Relaxed structures from a DFT study of a Si dangling bond (backed by two Si and one O) near the interface of Al2O3 on Si(001)

They can include metastable forms and reference structures, such as a clean host or a free molecule. Learned potentials proposed many of the starting structures, and made any amorphous part.

A reaction's end (Al54H4O93Si104, charge +1, net moment 1 μB), relaxed in r2SCAN:
255
Lattice="10.8885 0 0 0 10.8885 0 0.0498 0.3116 31.9149" pbc="T T T"
O 1.339 4.237 0.09
O 3.985 7.122 0.106
Si 5.286 6.215 0.351
Si 8.335 2.587 0.543
Si 0.143 5.319 0.541
Si 5.974 10.427 0.485
Si 2.42 3.11 0.626
Si 7.736 8.796 0.626
Si 10.648 0.442 0.661
Si 2.984 8.288 0.742
H 4.853 4.916 1.232
Si 6.843 1.321 1.834
Si 1.335 6.96 1.801
Si 9.508 4.16 1.89
Si 6.839 7.049 1.894
Si 9.482 9.698 1.885
Si 1.367 1.508 1.977
Si 4.286 9.687 2.009
Si 3.893 4.064 2.138
Si 2.804 0.138 3.25
Si 5.495 2.737 3.223
Si 8.161 5.563 3.188
Si 10.889 8.304 3.186
Si 8.18 0.126 3.348
Si 10.848 2.852 3.329
Si 2.648 5.658 3.315
Si 5.498 8.284 3.396
Si 6.802 4.201 4.567
Si 9.521 6.945 4.575
Si 1.38 9.657 4.566
Si 4.107 1.481 4.659
Si 9.53 1.488 4.694
Si 1.342 4.225 4.657
Si 4.082 6.934 4.677
Si 6.861 9.638 4.724
Si 0.038 0.115 5.977
Si 5.462 0.122 6.03
Si 2.735 2.861 5.99
Si 8.157 2.875 5.992
Si 5.453 5.544 5.974
Si 10.874 5.598 5.987
Si 2.715 8.313 5.986
Si 8.216 8.27 6.03
Si 1.378 1.482 7.35
Si 4.098 4.21 7.347
Si 6.819 1.505 7.374
Si 9.526 4.227 7.353
Si 1.367 6.949 7.353
Si 6.818 6.907 7.351
Si 4.081 9.648 7.366
Si 9.579 9.655 7.355
Si 2.727 0.121 8.721
Si 8.21 0.131 8.705
Si 10.891 2.846 8.701
Si 5.45 2.869 8.716
Si 2.745 5.577 8.697
Si 8.181 5.573 8.727
Si 0.03 8.312 8.724
Si 5.456 8.281 8.708
Si 4.095 1.492 10.048
Si 1.373 4.215 10.044
Si 9.546 1.489 10.103
Si 6.824 4.212 10.083
Si 4.108 6.919 10.085
Si 9.542 6.966 10.062
Si 1.37 9.659 10.108
Si 6.841 9.651 10.051
Si 5.498 0.162 11.377
Si 2.719 2.832 11.394
Si 0.019 5.6 11.383
Si 2.738 8.277 11.435
Si 8.188 8.306 11.449
Si 10.895 0.123 11.489
Si 8.154 2.84 11.454
Si 5.512 5.593 11.457
Si 4.138 4.157 12.703
Si 9.517 4.276 12.721
Si 4.16 9.67 12.684
Si 1.383 1.504 12.82
Si 1.357 6.918 12.796
Si 6.809 1.465 12.85
Si 6.882 6.951 12.866
Si 9.499 9.664 12.865
Si 2.802 5.503 14.016
Si 10.825 2.928 14.067
Si 5.509 8.409 14.113
Si 2.833 10.975 14.072
Si 5.427 2.845 14.176
Si 8.251 5.557 14.241
Si 10.856 8.26 14.183
Si 8.131 11.019 14.29
Si 4.128 6.959 15.266
Si 1.424 4.178 15.374
Si 1.412 9.663 15.383
Si 9.481 1.646 15.529
Si 6.801 4.182 15.543
Si 4.083 1.453 15.566
Si 9.578 6.924 15.701
Si 6.747 9.665 15.73
Si 0.438 0.594 16.433
Si 2.146 2.27 16.577
Si 2.656 8.129 16.625
Si 5.662 5.89 16.654
Si 0.505 5.793 16.77
Si 7.939 2.722 17.044
Si 7.953 8.082 17.041
Si 5.58 0.419 17.104
O 1.557 7.008 17.176
O 6.832 6.882 17.304
O 6.955 1.374 17.511
H 4.855 5.351 17.765
O 3.598 8.714 17.786
H 0.122 0.307 17.859
O 2.209 2.348 18.238
O 0.428 5.022 18.212
O 8.507 8.745 18.401
O 8.276 3.35 18.468
O 5.187 0.368 18.74
Al 1.087 3.624 19.249
Al 1.626 0.851 19.29
O 1.525 10.026 19.267
Al 7.029 0.889 19.409
Al 3.75 8.275 19.449
O 8.792 0.616 19.596
O 2.532 4.676 19.567
O 5.454 7.633 19.581
O 0.357 2.053 19.681
Al 1.189 6.05 19.742
O 5.46 4.7 19.817
O 7.946 5.627 19.847
Al 8.66 9.644 19.929
Al 6.284 6.174 20.006
O 2.272 7.476 20
Al 7.628 3.79 20.138
O 10.714 7.208 20.081
O 6.591 2.296 20.317
Al 0.879 8.782 20.343
O 6.919 10.174 20.325
Al 4.446 0.203 20.427
O 2.903 1.048 20.514
Al 9.84 1.611 20.622
Al 3.935 4.433 20.555
O 0.327 4.678 20.586
Al 9.142 6.645 20.689
O 4.297 9.395 20.711
O 10.194 9.638 20.793
Al 6.042 8.71 20.972
O 8.104 8.12 21.079
O 9.082 3.146 21.152
O 4.156 3.044 21.616
O 6.127 6.637 21.764
O 5.236 0.737 21.932
O 10.627 0.942 22.041
O 6.945 4.068 22.048
O 3.433 5.502 21.988
Al 2.845 1.909 22.059
Al 5.868 2.507 22.059
Al 10.453 4.452 22.139
O 1.405 9.22 22.099
O 9.105 5.705 22.221
O 1.558 3.114 22.392
Al 10.674 10.045 22.504
Al 4.676 6.477 22.734
O 6.243 9.146 22.738
O 7.383 1.68 22.907
Al 8.236 8.459 22.875
Al 6.692 10.939 22.904
Al 8.346 3.128 22.959
Al 2.197 4.657 22.964
O 0.743 5.615 23.05
Al 7.248 5.588 23.081
O 10.024 8.317 23.169
O 2.205 0.89 23.328
O 4.008 7.973 23.255
O 8.376 10.228 23.255
O 10.092 3.184 23.437
Al 2.454 8.779 23.396
Al 0.455 1.826 23.495
Al 0.044 7.005 23.934
O 7.687 7.16 23.939
O 5.304 2.746 23.958
O 5.513 5.588 23.975
O 10.791 10.82 24.241
O 7.976 4.36 24.298
Al 5.01 9.187 24.263
O 3.008 4.171 24.439
O 5.759 10.837 24.499
O 1.49 7.852 24.564
Al 4.778 4.224 24.695
O 3.224 9.757 24.73
Al 9.175 10.486 24.832
Al 2.167 0.451 25.077
Al 5.1 1.434 25.076
O 1.062 2.069 25.289
O 10.292 6.172 25.352
Al 8.907 5.076 25.571
Al 7.437 7.692 25.619
O 5.752 8.308 25.632
O 3.472 1.586 25.69
O 8.6 9.049 25.704
Al 2.346 3.16 25.838
O 8.597 0.608 26.192
Al 2.039 8.465 26.175
O 7.762 6.119 26.421
O 1.47 10.243 26.438
O 4.526 4.349 26.48
O 5.906 2.023 26.555
O 1.874 4.902 26.61
O 3.503 7.454 26.729
O 9.898 4.249 26.812
Al 0.301 5.776 26.918
Al 3.436 5.725 27.036
Al 7.385 1.375 27.165
O 0.842 7.545 27.181
Al 5.218 8.13 27.386
Al 8.265 9.766 27.359
O 2.769 2.885 27.726
Al 4.757 2.867 27.663
O 7.28 8.311 27.689
Al 0.441 10.892 27.727
Al 9.699 3 27.983
O 9.975 9.752 27.969
Al 7.653 6.609 28.138
O 7.993 2.652 28.169
O 5.683 6.545 28.187
O 7.079 10.9 28.217
O 10.674 1.563 28.325
O 4.703 9.423 28.376
O 9.47 6.907 28.512
Al 10.679 8.155 28.477
O 0.533 5.252 28.698
O 4.466 1.361 28.774
Al 1.938 4.222 28.783
O 3.354 5.302 28.826
O 1.817 10.964 28.945
Al 2.74 1.556 28.953
O 5.626 3.782 28.958
Al 5.478 10.756 29.1
O 7.982 5.237 29.261
Al 5.044 5.418 29.342
Al 7.32 3.646 29.509
Al 9.826 5.432 29.604
O 9.917 3.528 29.686
O 1.709 2.739 29.912
O 0.58 8.584 29.905
Al 10.894 2.108 30.157
Al 1.393 9.966 30.372
O 5.689 10.9 30.833
O 5.628 5.735 30.931
O 0.378 0.461 31.019
O 7.51 3.201 31.154
O 10.222 6.044 31.178
H 8.185 8.669 31.17
O 2.581 9.665 31.544
O 9.75 1.997 31.893

A reaction's end (Al54H4O93Si104, charge +1, net moment 1 μB), relaxed in r2SCAN:
255
Lattice="10.8885 0 0 0 10.8885 0 0.0498 0.3116 31.9149" pbc="T T T"
O 9.696 1.672 0.036
O 1.352 4.26 0.072
O 3.989 7.134 0.104
Si 10.386 0.246 0.5
Si 0.154 5.335 0.535
Si 5.068 5.959 0.505
Si 5.965 10.432 0.487
Si 8.314 2.6 0.569
Si 2.508 3.221 0.631
Si 7.651 8.727 0.628
Si 2.99 8.283 0.73
H 0.824 0.606 1.291
Si 6.819 1.34 1.84
Si 1.345 6.968 1.805
Si 9.507 4.188 1.882
Si 4.093 4.332 1.923
Si 6.746 6.964 1.863
Si 9.379 9.608 1.927
Si 4.286 9.689 2.008
Si 1.596 1.74 2.17
Si 5.482 2.844 3.148
Si 8.16 5.6 3.185
Si 0.02 8.309 3.191
Si 2.881 0.157 3.314
Si 2.673 5.641 3.279
Si 8.153 0.146 3.354
Si 10.816 2.886 3.353
Si 5.502 8.275 3.388
Si 6.817 4.219 4.554
Si 9.528 6.961 4.578
Si 1.385 9.688 4.569
Si 9.525 1.485 4.701
Si 4.171 1.563 4.655
Si 1.364 4.254 4.652
Si 4.068 6.944 4.665
Si 6.849 9.639 4.723
Si 0.044 0.131 5.986
Si 5.487 0.162 6.027
Si 2.746 2.885 5.989
Si 8.158 2.891 5.989
Si 5.458 5.564 5.959
Si 10.888 5.619 5.985
Si 2.719 8.33 5.981
Si 8.221 8.288 6.029
Si 1.391 1.504 7.348
Si 4.109 4.235 7.344
Si 9.536 4.244 7.345
Si 6.82 6.922 7.344
Si 4.088 9.679 7.349
Si 6.838 1.524 7.386
Si 1.375 6.97 7.355
Si 9.584 9.669 7.359
Si 2.734 0.138 8.718
Si 8.222 0.148 8.713
Si 5.456 2.887 8.714
Si 10.899 2.866 8.697
Si 2.756 5.598 8.697
Si 8.185 5.589 8.719
Si 0.035 8.326 8.726
Si 5.462 8.305 8.695
Si 4.101 1.508 10.046
Si 1.382 4.233 10.041
Si 6.847 9.666 10.049
Si 9.559 1.507 10.104
Si 6.831 4.228 10.08
Si 4.118 6.941 10.08
Si 9.546 6.979 10.06
Si 1.378 9.675 10.106
Si 5.504 0.176 11.374
Si 2.726 2.847 11.392
Si 0.024 5.613 11.38
Si 2.744 8.292 11.433
Si 8.192 8.318 11.447
Si 10.904 0.138 11.488
Si 8.161 2.855 11.452
Si 5.519 5.611 11.452
Si 4.146 4.172 12.698
Si 9.524 4.289 12.72
Si 4.167 9.683 12.683
Si 1.391 1.517 12.819
Si 6.815 1.478 12.847
Si 1.364 6.931 12.792
Si 6.888 6.963 12.865
Si 9.505 9.676 12.861
Si 2.807 5.515 14.013
Si 10.83 2.939 14.066
Si 5.513 8.418 14.111
Si 2.84 10.986 14.07
Si 5.432 2.857 14.172
Si 8.257 5.568 14.24
Si 10.861 8.271 14.179
Si 8.136 0.141 14.286
Si 4.131 6.969 15.265
Si 1.43 4.188 15.372
Si 1.418 9.673 15.38
Si 9.485 1.655 15.526
Si 6.807 4.191 15.543
Si 4.089 1.465 15.565
Si 9.584 6.934 15.698
Si 6.752 9.674 15.726
Si 0.443 0.604 16.426
Si 2.15 2.278 16.575
Si 2.658 8.137 16.624
Si 5.666 5.899 16.652
Si 0.509 5.8 16.769
Si 7.941 2.726 17.044
Si 7.958 8.09 17.037
Si 5.583 0.424 17.1
O 1.56 7.016 17.175
O 6.836 6.892 17.299
O 6.957 1.378 17.51
H 4.865 5.36 17.768
O 3.598 8.719 17.79
H 0.13 0.316 17.854
O 2.205 2.349 18.236
O 0.429 5.027 18.211
O 8.509 8.748 18.4
O 8.28 3.349 18.47
O 5.191 0.366 18.736
Al 1.083 3.622 19.247
Al 1.623 0.848 19.286
O 1.515 10.023 19.266
Al 7.029 0.886 19.407
Al 3.748 8.269 19.449
O 8.791 0.612 19.596
O 2.529 4.672 19.569
O 5.451 7.625 19.584
O 0.356 2.05 19.685
Al 1.185 6.046 19.744
O 5.456 4.693 19.817
O 7.942 5.621 19.848
Al 8.658 9.641 19.931
Al 6.28 6.166 20.008
O 2.269 7.472 19.999
Al 7.627 3.784 20.139
O 10.711 7.204 20.083
O 6.589 2.291 20.317
Al 0.874 8.778 20.342
O 6.916 10.171 20.326
Al 4.447 11.086 20.422
O 2.904 1.042 20.508
Al 9.839 1.605 20.624
Al 3.931 4.425 20.555
O 0.321 4.672 20.584
Al 9.138 6.64 20.69
O 4.296 9.391 20.709
O 10.189 9.631 20.796
Al 6.041 8.706 20.971
O 8.098 8.115 21.08
O 9.08 3.141 21.154
O 4.153 3.036 21.615
O 6.126 6.626 21.766
O 5.233 0.73 21.932
O 10.622 0.933 22.044
O 6.942 4.059 22.048
O 3.429 5.492 21.988
Al 2.844 1.898 22.056
Al 5.865 2.499 22.058
Al 10.446 4.445 22.137
O 1.4 9.211 22.098
O 9.1 5.7 22.222
O 1.556 3.102 22.391
Al 10.67 10.036 22.507
Al 4.672 6.467 22.733
O 6.241 9.136 22.738
O 7.38 1.671 22.908
Al 8.229 8.449 22.878
Al 6.688 10.93 22.904
Al 8.342 3.119 22.961
Al 2.193 4.646 22.963
O 0.738 5.603 23.049
Al 7.242 5.58 23.081
O 10.018 8.307 23.17
O 2.203 0.877 23.323
O 4.007 7.963 23.253
O 8.371 10.219 23.26
O 10.088 3.177 23.438
Al 2.451 8.766 23.392
Al 0.453 1.82 23.492
Al 0.038 6.993 23.932
O 7.681 7.151 23.947
O 5.3 2.736 23.958
O 5.508 5.58 23.975
O 10.788 10.806 24.244
O 7.968 4.352 24.299
Al 5.007 9.174 24.268
O 3.004 4.158 24.437
O 5.755 10.825 24.5
O 1.49 7.835 24.558
Al 4.773 4.215 24.693
O 3.219 9.741 24.73
Al 9.171 10.474 24.834
Al 2.164 0.436 25.07
Al 5.098 1.424 25.075
O 1.06 2.055 25.285
O 10.281 6.16 25.348
Al 8.892 5.072 25.572
Al 7.429 7.682 25.628
O 5.744 8.297 25.642
O 3.468 1.571 25.686
O 8.597 9.037 25.71
Al 2.344 3.145 25.834
O 8.597 0.596 26.197
Al 2.041 8.447 26.168
O 7.745 6.106 26.432
O 1.469 10.226 26.435
O 4.526 4.343 26.477
O 5.906 2.015 26.551
O 1.87 4.885 26.611
O 3.502 7.439 26.738
O 9.885 4.242 26.808
Al 0.294 5.756 26.909
Al 3.432 5.71 27.043
Al 7.381 1.365 27.168
O 0.836 7.525 27.165
Al 5.216 8.117 27.405
Al 8.262 9.754 27.363
O 2.77 2.871 27.72
Al 4.762 2.868 27.661
O 7.273 8.3 27.693
Al 0.436 10.882 27.71
Al 9.686 2.996 27.979
O 9.976 9.741 27.976
O 7.985 2.641 28.177
O 5.68 6.542 28.24
Al 7.638 6.595 28.153
O 7.081 10.889 28.221
O 10.68 1.563 28.292
O 4.696 9.42 28.38
O 9.462 6.893 28.509
Al 10.676 8.133 28.46
O 0.522 5.229 28.692
O 4.475 1.353 28.765
Al 1.935 4.207 28.776
O 3.344 5.287 28.827
Al 2.753 1.539 28.939
O 1.811 10.957 28.94
O 5.62 3.781 28.955
Al 5.481 10.748 29.104
O 7.982 5.222 29.276
Al 5.022 5.409 29.395
Al 7.301 3.637 29.518
Al 9.823 5.422 29.607
O 9.924 3.503 29.691
O 1.719 2.71 29.908
O 0.608 8.531 29.879
Al 10.917 2.093 30.107
Al 1.399 9.924 30.338
O 5.686 10.912 30.834
O 0.251 0.387 30.927
O 5.523 5.611 31.016
O 7.524 3.171 31.151
O 10.223 6.045 31.173
H 8.169 8.667 31.174
O 2.539 9.686 31.566

A reaction's end (Al54H4O93Si104, charge +1, net moment 1 μB), relaxed in r2SCAN:
255
Lattice="10.8885 0 0 0 10.8885 0 0.0498 0.3116 31.9149" pbc="T T T"
O 1.245 4.2 0.022
O 4.044 7.227 -0.003
Si 5.094 6.047 0.431
Si 8.353 2.591 0.541
Si 0.114 5.324 0.524
Si 5.983 10.38 0.481
Si 2.389 3.13 0.561
Si 7.726 8.729 0.628
Si 10.658 0.439 0.65
Si 3.009 8.303 0.694
Si 3.835 4.533 1.719
Si 6.911 1.258 1.819
Si 1.357 6.961 1.77
Si 6.769 6.972 1.849
Si 9.504 4.168 1.897
Si 9.489 9.669 1.856
Si 1.382 1.525 1.955
Si 4.293 9.677 2.008
H 4.962 3.538 2.185
Si 2.811 0.143 3.221
Si 8.163 5.588 3.175
Si 0.022 8.302 3.161
Si 5.704 2.604 3.34
Si 10.86 2.853 3.315
Si 2.639 5.68 3.333
Si 8.23 0.087 3.36
Si 5.518 8.267 3.378
Si 4.094 1.492 4.639
Si 1.348 4.224 4.647
Si 6.861 4.229 4.598
Si 9.539 6.952 4.561
Si 1.396 9.66 4.55
Si 9.555 1.486 4.689
Si 4.094 6.949 4.675
Si 6.869 9.625 4.713
Si 0.059 0.113 5.971
Si 5.482 0.132 6.011
Si 2.745 2.878 5.988
Si 8.19 2.864 6.009
Si 5.457 5.551 5.976
Si 10.887 5.603 5.977
Si 2.727 8.322 5.983
Si 8.233 8.271 6.023
Si 1.396 1.484 7.344
Si 6.834 6.91 7.346
Si 1.377 6.956 7.346
Si 9.591 9.659 7.35
Si 6.829 1.507 7.374
Si 4.109 4.217 7.35
Si 9.55 4.237 7.357
Si 4.091 9.662 7.356
Si 2.741 0.128 8.721
Si 8.221 0.133 8.703
Si 0.021 2.849 8.699
Si 5.46 2.873 8.716
Si 2.754 5.586 8.695
Si 8.192 5.576 8.727
Si 0.039 8.316 8.72
Si 5.47 8.291 8.697
Si 4.106 1.497 10.05
Si 1.387 4.221 10.043
Si 6.852 9.654 10.049
Si 9.557 1.494 10.098
Si 6.835 4.216 10.082
Si 4.119 6.928 10.078
Si 9.552 6.971 10.061
Si 1.38 9.663 10.104
Si 5.509 0.164 11.376
Si 2.73 2.837 11.395
Si 0.028 5.603 11.381
Si 2.747 8.282 11.431
Si 8.197 8.308 11.448
Si 10.904 0.127 11.485
Si 8.164 2.844 11.452
Si 5.521 5.6 11.452
Si 4.148 4.164 12.702
Si 9.525 4.28 12.72
Si 4.169 9.674 12.683
Si 1.39 1.508 12.818
Si 6.818 1.469 12.848
Si 1.367 6.921 12.793
Si 6.889 6.954 12.864
Si 9.507 9.669 12.862
Si 2.808 5.507 14.016
Si 10.831 2.93 14.067
Si 5.515 8.411 14.112
Si 2.84 10.979 14.069
Si 5.435 2.849 14.174
Si 8.258 5.56 14.239
Si 10.863 8.263 14.178
Si 8.138 11.022 14.288
Si 4.133 6.962 15.267
Si 1.43 4.181 15.373
Si 1.419 9.667 15.379
Si 9.485 1.649 15.529
Si 6.808 4.185 15.543
Si 4.087 1.459 15.565
Si 9.584 6.929 15.697
Si 6.752 9.67 15.729
Si 0.443 0.597 16.428
Si 2.149 2.273 16.578
Si 2.659 8.132 16.624
Si 5.668 5.894 16.654
Si 0.507 5.796 16.769
Si 7.94 2.723 17.046
Si 7.959 8.088 17.038
Si 5.58 0.422 17.103
O 1.559 7.011 17.171
O 6.839 6.888 17.297
O 6.955 1.376 17.511
H 4.869 5.352 17.77
O 3.597 8.716 17.788
H 0.126 0.304 17.853
O 2.206 2.348 18.238
O 0.426 5.026 18.211
O 8.51 8.748 18.399
O 8.276 3.351 18.47
O 5.184 0.37 18.737
Al 1.079 3.625 19.25
Al 1.621 0.85 19.291
O 1.515 10.026 19.266
Al 7.025 0.888 19.411
Al 3.746 8.271 19.45
O 8.787 0.615 19.596
O 2.524 4.675 19.571
O 5.449 7.629 19.581
O 0.35 2.052 19.678
Al 1.181 6.048 19.748
O 5.448 4.699 19.819
O 7.937 5.625 19.849
Al 8.655 9.643 19.93
Al 6.276 6.169 20.012
O 2.265 7.475 19.999
Al 7.625 3.788 20.141
O 10.707 7.207 20.084
O 6.586 2.296 20.317
Al 0.872 8.782 20.345
O 6.913 10.171 20.321
Al 4.441 0.202 20.426
O 2.898 1.046 20.514
Al 9.835 1.61 20.623
Al 3.925 4.43 20.56
O 0.316 4.676 20.585
Al 9.135 6.643 20.692
O 4.293 9.394 20.709
O 10.186 9.635 20.794
Al 6.037 8.709 20.972
O 8.096 8.118 21.08
O 9.076 3.144 21.154
O 4.148 3.04 21.618
O 6.12 6.635 21.768
O 5.232 0.735 21.931
O 10.622 0.939 22.039
O 6.938 4.066 22.049
O 3.424 5.498 21.992
Al 2.836 1.907 22.06
Al 5.86 2.506 22.061
Al 10.446 4.449 22.141
O 1.396 9.216 22.1
O 9.097 5.702 22.223
O 1.55 3.113 22.393
Al 10.664 10.042 22.507
Al 4.667 6.475 22.737
O 6.236 9.143 22.738
O 7.375 1.678 22.909
Al 8.226 8.456 22.879
Al 6.684 10.937 22.906
Al 8.338 3.126 22.964
Al 2.188 4.654 22.97
O 0.733 5.613 23.052
Al 7.239 5.586 23.086
O 10.014 8.314 23.171
O 2.194 0.887 23.327
O 4 7.971 23.254
O 8.368 10.226 23.255
O 10.084 3.18 23.439
Al 2.445 8.774 23.398
Al 0.445 1.82 23.498
Al 10.922 7.002 23.938
O 7.677 7.158 23.945
O 5.295 2.744 23.96
O 5.504 5.585 23.976
O 10.777 10.821 24.241
O 7.968 4.359 24.301
Al 5 9.183 24.266
O 2.997 4.17 24.446
O 5.751 10.833 24.499
O 1.482 7.847 24.566
Al 4.769 4.222 24.699
O 3.216 9.754 24.729
Al 9.162 10.487 24.834
Al 2.161 0.445 25.076
Al 5.094 1.431 25.078
O 1.054 2.063 25.291
O 10.279 6.17 25.355
Al 8.892 5.077 25.577
Al 7.424 7.691 25.627
O 5.737 8.302 25.636
O 3.464 1.58 25.685
O 8.588 9.049 25.706
Al 2.339 3.152 25.841
O 8.588 0.61 26.194
Al 2.029 8.46 26.178
O 7.743 6.115 26.429
O 1.457 10.238 26.433
O 4.52 4.35 26.482
O 5.896 2.02 26.556
O 1.861 4.893 26.628
O 3.492 7.449 26.734
O 9.883 4.251 26.816
Al 0.286 5.775 26.924
Al 3.43 5.721 27.046
Al 7.375 1.375 27.171
O 0.829 7.543 27.181
Al 5.206 8.127 27.396
Al 8.255 9.763 27.363
O 2.768 2.877 27.72
Al 4.752 2.869 27.668
O 7.264 8.309 27.686
Al 0.427 10.896 27.719
Al 9.681 3.003 27.987
O 9.966 9.751 27.973
Al 7.632 6.607 28.148
O 7.977 2.652 28.178
O 5.669 6.547 28.217
O 7.073 10.898 28.22
O 10.658 1.566 28.319
O 4.69 9.43 28.371
O 9.454 6.91 28.511
Al 10.669 8.152 28.48
O 0.517 5.258 28.705
O 4.463 1.36 28.781
Al 1.923 4.222 28.767
O 3.341 5.296 28.829
Al 2.736 1.552 28.949
O 1.806 10.965 28.932
O 5.617 3.782 28.957
Al 5.472 10.753 29.103
O 7.967 5.238 29.272
Al 5.026 5.414 29.374
Al 7.301 3.647 29.522
Al 9.808 5.437 29.607
O 9.905 3.532 29.688
O 1.698 2.735 29.897
O 0.585 8.576 29.902
Al 10.886 2.113 30.15
Al 1.383 9.971 30.36
O 5.699 10.893 30.836
O 0.361 0.462 31
O 5.565 5.64 30.983
O 7.508 3.184 31.163
O 10.175 6.072 31.181
H 8.183 8.648 31.161
O 2.553 9.719 31.558
O 9.766 2.008 31.896
